Relaxed structures from a DFT study of the aqueous cleavage of the Hf-O bond of Hf(OH)3-OSi(OH)3 (a cluster model of a silicate of Hf) by HF2⁻; 3 further explicit waters

They can include metastable forms and fragments. Learned potentials proposed many of the starting structures.

The reactants' complex (2 F, 13 H, 1 Hf, 10 O and 1 Si atoms, charge -1, singlet), relaxed in B3LYP-D4 in a continuum of water:
27
pbc="F F F"
O 1.757 -0.435 2.377
Si 0.219 0.116 2.219
O -0.541 -0.194 3.658
O 0.202 1.75 2.095
O -0.518 -0.583 0.97
Hf -1.108 -0.815 -0.965
O 0.78 -1.867 -1.254
O -2.337 -2.371 -0.681
O -1.443 -0.771 -2.956
F -1.321 2.706 0.211
F 2.724 -1.37 0.147
O -2.628 0.739 -0.504
O 2.733 1.067 -0.793
O 0.111 1.123 -1.343
H 2.166 -0.807 1.548
H -0.518 -1.108 3.976
H -0.396 2.147 1.403
H 1.083 -2.076 -2.151
H -2.559 -2.758 0.177
H -1.117 -0.208 -3.669
H 1.616 -1.686 -0.657
H -3.263 0.97 -1.201
H -2.193 1.617 -0.176
H 2.921 1.67 -0.058
H 2.824 0.154 -0.41
H -0.28 1.874 -0.826
H 1.088 1.116 -1.134

The products' complex (2 F, 13 H, 1 Hf, 10 O and 1 Si atoms, charge -1, singlet), relaxed in B3LYP-D4 in a continuum of water:
27
pbc="F F F"
O 2.959 -0.99 3.166
Si 2.115 -0.611 1.817
O 1.149 0.686 2.138
O 1.201 -1.887 1.359
O 3.24 -0.244 0.692
Hf 0.098 0.295 -1.883
O 2.072 -0.254 -1.704
O -0.602 -1.126 -0.463
O -0.491 -0.895 -3.406
F 0.482 1.816 -3.161
F 0.339 1.529 -0.249
O -3.073 1.765 0.536
O -2.015 1.223 -1.824
O -1.748 -0.21 1.816
H 2.472 -1.205 3.975
H 0.808 1.131 1.326
H 0.512 -1.685 0.661
H 2.451 -0.948 -2.263
H -1.081 -1.897 -0.799
H -0.924 -1.758 -3.394
H -2.784 2.633 0.856
H -2.598 1.101 1.105
H -1.38 -0.588 0.971
H -2.697 0.78 -2.354
H -2.437 1.448 -0.939
H 2.885 -0.236 -0.246
H -0.954 0.123 2.27

An intermediate (2 F, 13 H, 1 Hf, 10 O and 1 Si atoms, charge -1, singlet), relaxed in B3LYP-D4 in a continuum of water:
27
pbc="F F F"
O 0.156 -1.913 1.977
Si 0.741 -1.912 0.45
O 2.37 -2.166 0.6
O 0.128 -3.197 -0.366
O 0.419 -0.533 -0.317
Hf -0.511 1.106 -1.041
O 1.285 2.262 -0.209
O -2.217 0.089 -1.528
O 0.371 1.121 -2.857
F -1.344 2.939 -1.231
F 0.028 0.445 3.002
O 2.256 1.367 2.065
O -1.291 1.38 1.09
O -2.227 -2.596 -1.568
H 0.104 -1.022 2.428
H 2.889 -2.202 -0.217
H -2.249 -1.598 -1.59
H 1.226 3.227 -0.143
H -2.976 0.499 -1.967
H 0.265 1.803 -3.533
H 2.839 0.61 1.902
H 1.686 1.934 0.658
H 1.436 0.983 2.488
H -1.635 2.251 1.339
H -0.773 1.02 1.891
H -0.737 -3.031 -0.826
H -2.239 -2.868 -2.498

An intermediate (2 F, 13 H, 1 Hf, 10 O and 1 Si atoms, charge -1, singlet), relaxed in B3LYP-D4 in a continuum of water:
27
pbc="F F F"
O 2.888 0.282 0.353
Si 1.518 0.987 0.921
O 0.919 0.032 2.124
O 1.956 2.402 1.647
O 0.43 1.195 -0.24
Hf -1.187 0.754 -1.412
O -1.553 -1.204 -0.26
O -2.454 1.518 0.067
O 0.019 -0.481 -2.596
F -2.806 0.199 -2.506
F -0.996 2.428 -2.494
O 2.073 -1.635 -1.407
O -1.689 0.618 2.482
O 0.557 -2.454 0.751
H 2.732 -0.426 -0.321
H -0.038 0.215 2.334
H 2.276 3.117 1.077
H -0.77 -1.721 0.1
H -3.415 1.441 -0.009
H -0.376 -1.076 -3.249
H -1.84 1.317 3.135
H 1.321 -1.218 -1.932
H 0.785 -1.735 1.378
H -1.998 0.998 1.608
H -2.164 -1.101 0.486
H 2.626 -2.116 -2.04
H 1.186 -2.335 0.002

An intermediate (2 F, 13 H, 1 Hf, 10 O and 1 Si atoms, charge -1, singlet), relaxed in B3LYP-D4 in a continuum of water:
27
pbc="F F F"
O 2.309 -2.849 -0.307
Si 1.814 -1.299 -0.468
O 1.371 -1.198 -2.029
O 2.978 -0.267 -0.001
O 0.499 -0.96 0.501
Hf -0.101 0.95 1.755
O -0.697 2.551 2.807
O 1.653 1.76 0.939
O -1.17 1.421 -0.012
F 1.11 0.127 3.157
F -1.619 -0.223 2.399
O -3.032 -0.354 -0.799
O -0.094 0.995 -2.428
O -1.567 -2.461 0.009
H 2.731 -3.113 0.524
H 0.836 -0.385 -2.259
H 2.601 0.593 0.378
H -0.243 3.403 2.862
H 1.566 2.395 0.212
H -1.596 2.291 -0.031
H -2.362 0.334 -0.525
H -3.101 -0.271 -1.761
H -1.391 -3.067 -0.727
H -0.478 1.196 -1.527
H 0.462 1.758 -2.645
H -0.303 -1.562 0.336
H -2.177 -1.765 -0.359
